Relaxed structures: C2/c Ta2O5(111) on R-3m BaNiF6(10-10)

1 cell of Ta2O5(111) on 1 of BaNiF6(10-10), with [1-10] along [0001]; the film is strained by +3.2% and −3.1% in the plane and −0.7% along its normal. The learned potential PET-MAD placed the film on the substrate, for up to three pairs of terminations. DFT then relaxed up to 6 Å on each side of the interface, with the rest of the substrate held and the rest of the film rigid, and the same atoms of each slab alone.

The interface (9 Ba, 54 F, 9 Ni, 60 O and 24 Ta atoms), relaxed in r2SCAN+rVV10:
156
Lattice="6.913 0 0 0 7.2476 0 0 0 53.76" pbc="T T F"
F 4.551 0.002 7.165
F 6.718 6.045 7.849
F 6.704 1.224 7.855
Ni 5.646 0.003 8.551
Ba 2.163 0.003 8.737
F 4.587 1.271 9.271
F 0.101 3.626 9.303
F 4.596 5.967 9.26
F 2.233 2.408 9.916
F 2.23 4.847 9.917
F 6.691 0.001 10.023
Ni 1.189 3.625 10.687
Ba 4.68 3.625 10.733
F 0.163 2.381 11.434
F 0.164 4.865 11.44
F 2.381 7.245 11.433
F 4.504 1.238 12.127
F 2.292 3.623 12.1
F 4.507 6.014 12.125
Ba 6.901 0.001 12.839
Ni 3.453 0 12.855
F 4.701 3.624 13.517
F 2.397 1.238 13.569
F 2.397 6.009 13.569
F 6.82 2.386 14.231
F 6.82 4.862 14.231
F 4.516 0 14.284
Ba 2.304 3.624 14.946
Ni 5.761 3.624 14.946
F 0.093 0 15.609
F 4.701 2.386 15.661
F 4.701 4.862 15.661
F 2.212 1.238 16.324
F 2.212 6.009 16.324
F 6.82 3.624 16.376
Ni 1.152 0 17.038
Ba 4.609 0 17.038
F 2.397 3.624 17.701
F 0.093 1.238 17.753
F 0.093 6.009 17.753
F 4.516 2.386 18.416
F 4.516 4.862 18.416
F 2.212 0 18.468
Ba 0 3.624 19.131
Ni 3.456 3.624 19.131
F 4.701 0 19.793
F 2.397 2.386 19.846
F 2.397 4.862 19.846
F 6.82 1.238 20.508
F 6.82 6.009 20.508
F 4.516 3.624 20.56
Ba 2.308 0.026 21.244
Ni 5.766 7.246 21.221
F 4.707 1.238 21.925
F 4.711 6.015 21.939
F 0.047 3.615 21.954
F 2.228 2.487 22.588
F 2.128 4.966 22.643
F 6.828 7.243 22.649
Ba 4.593 3.616 23.34
Ni 1.15 3.66 23.366
F 2.505 0.343 24.143
F 0.189 2.377 24.121
F 0.04 4.829 24.123
F 4.938 1.159 24.619
F 2.231 3.732 24.746
F 4.378 5.967 24.676
Ni 3.715 0.165 25.444
Ba 0.178 7.078 25.46
F 3.148 1.699 26.193
F 2.512 6.438 26.47
F 4.843 6.998 26.823
O 3.749 4.373 27.426
O 6.831 5.118 27.382
O 5.481 2.238 27.979
Ta 3.591 2.614 28.24
O 1.557 2.701 28.171
Ta 3.51 6.067 28.375
O 3.246 0.672 28.579
O 0.286 0.181 28.662
Ta 0.125 1.989 29.12
Ta 0.1 5.503 29.094
O 2.037 5.458 29.312
O 5.031 6.041 29.509
O 3.816 3.226 29.948
O 6.457 3.795 30.013
O 5.584 1.369 30.667
O 1.275 1.916 30.79
O 0.134 6.357 31.243
Ta 5.065 3.216 31.527
Ta 5.082 6.917 31.512
O 3.133 6.964 31.506
O 1.889 4.366 32.049
O 4.843 4.991 31.951
O 3.631 2.396 32.499
Ta 1.702 2.461 32.489
Ta 1.686 6.155 32.453
O 6.6 3.055 32.79
O 5.431 0.224 33.21
O 1.134 0.74 33.34
O 0.239 5.573 33.954
O 2.855 6.089 34.085
O 1.683 3.257 34.504
Ta 6.6 0.179 34.807
Ta 6.582 3.847 34.77
O 4.657 3.889 34.792
O 3.44 1.301 35.317
O 6.388 1.945 35.26
Ta 3.223 3.066 35.768
Ta 3.245 6.644 35.804
O 5.172 6.603 35.786
O 1.23 7.237 36.069
O 0.061 4.406 36.489
O 2.677 4.922 36.62
O 1.782 2.508 37.233
O 4.398 3.024 37.364
O 3.226 0.192 37.783
Ta 1.212 0.782 38.049
O 6.2 0.824 38.071
Ta 1.23 4.361 38.086
O 1.019 6.128 38.539
O 4.983 5.483 38.596
Ta 4.766 0.001 39.048
O 6.715 3.538 39.065
Ta 4.788 3.579 39.083
O 2.774 4.172 39.349
O 1.604 1.341 39.769
O 4.22 1.857 39.899
O 3.325 6.69 40.513
O 5.941 7.206 40.644
O 4.77 4.375 41.063
Ta 2.768 1.28 41.392
O 0.821 5.038 41.404
Ta 2.736 4.969 41.37
O 2.573 3.07 41.823
O 6.558 2.472 41.965
Ta 6.281 0.527 42.326
Ta 6.251 4.241 42.335
O 1.327 0.477 42.361
O 4.34 1.101 42.584
O 3.177 5.529 43.068
O 5.805 6.096 43.21
O 4.902 3.679 43.83
O 0.639 4.298 43.999
O 6.368 1.381 44.367
O 2.396 1.909 44.615
Ta 4.369 1.951 44.75
Ta 4.286 5.484 44.759
O 4.187 0.032 45.13
Ta 0.898 1.447 45.539
Ta 0.792 4.841 45.7
O 2.786 4.901 45.725
O 5.848 5.203 45.909
O 1.023 6.919 46.086
O 4.654 2.468 46.377
O 0.756 3.064 46.546

The strained slab of C2/c Ta2O5(111) alone (60 O and 24 Ta atoms), relaxed in r2SCAN+rVV10:
84
Lattice="6.913 0 0 0 7.2476 0 0 0 33.6" pbc="T T F"
O 3.718 4.375 7.173
O 6.741 4.995 7.354
O 3.448 0.514 7.668
O 5.542 2.249 7.82
O 1.68 2.555 8.004
Ta 3.681 2.599 8.015
Ta 3.581 5.981 8.197
O 0.29 0.165 8.605
Ta 0.185 1.964 8.965
Ta 0.114 5.497 8.987
O 2.087 5.517 9.14
O 5.021 6.062 9.379
O 3.834 3.146 9.718
O 6.483 3.767 9.899
O 5.589 1.35 10.514
O 1.298 1.922 10.656
O 0.135 6.345 11.146
Ta 5.139 3.2 11.389
Ta 5.1 6.917 11.396
O 3.143 6.973 11.36
O 4.827 4.969 11.764
O 1.907 4.368 11.912
O 3.659 2.394 12.324
Ta 1.704 6.157 12.334
Ta 1.743 2.463 12.36
O 6.618 3.064 12.662
O 5.448 0.233 13.082
O 1.152 0.749 13.212
O 0.257 5.582 13.826
O 2.873 6.098 13.957
O 1.701 3.267 14.376
Ta 6.6 3.857 14.642
Ta 6.618 0.188 14.679
O 4.675 3.899 14.664
O 6.406 1.954 15.132
O 3.458 1.31 15.188
Ta 3.241 3.075 15.64
O 5.19 6.613 15.658
Ta 3.263 6.653 15.676
O 1.248 7.247 15.941
O 0.079 4.416 16.361
O 2.695 4.932 16.491
O 1.8 2.517 17.105
O 4.416 3.033 17.236
O 3.244 0.201 17.655
Ta 1.23 0.791 17.921
O 6.218 0.834 17.943
Ta 1.248 4.371 17.958
O 1.037 6.137 18.411
O 5.001 5.492 18.468
Ta 4.785 0.01 18.919
O 6.733 3.548 18.937
Ta 4.806 3.588 18.955
O 2.792 4.181 19.22
O 1.622 1.351 19.64
O 4.238 1.866 19.771
O 3.343 6.7 20.384
O 5.96 7.216 20.515
O 4.788 4.384 20.934
Ta 2.754 4.978 21.242
Ta 2.786 1.29 21.264
O 0.839 5.047 21.276
O 2.591 3.079 21.695
O 6.576 2.481 21.837
O 1.345 0.486 22.233
Ta 6.299 0.536 22.198
Ta 6.269 4.251 22.207
O 4.358 1.11 22.456
O 3.195 5.539 22.94
O 5.823 6.105 23.082
O 4.92 3.689 23.701
O 0.657 4.308 23.871
O 6.386 1.391 24.238
O 2.414 1.918 24.487
Ta 4.387 1.961 24.622
Ta 4.304 5.493 24.631
O 4.205 0.042 25.002
Ta 0.916 1.456 25.41
Ta 0.81 4.85 25.572
O 2.804 4.91 25.597
O 5.866 5.213 25.781
O 1.041 6.929 25.958
O 4.672 2.477 26.249
O 0.774 3.074 26.418
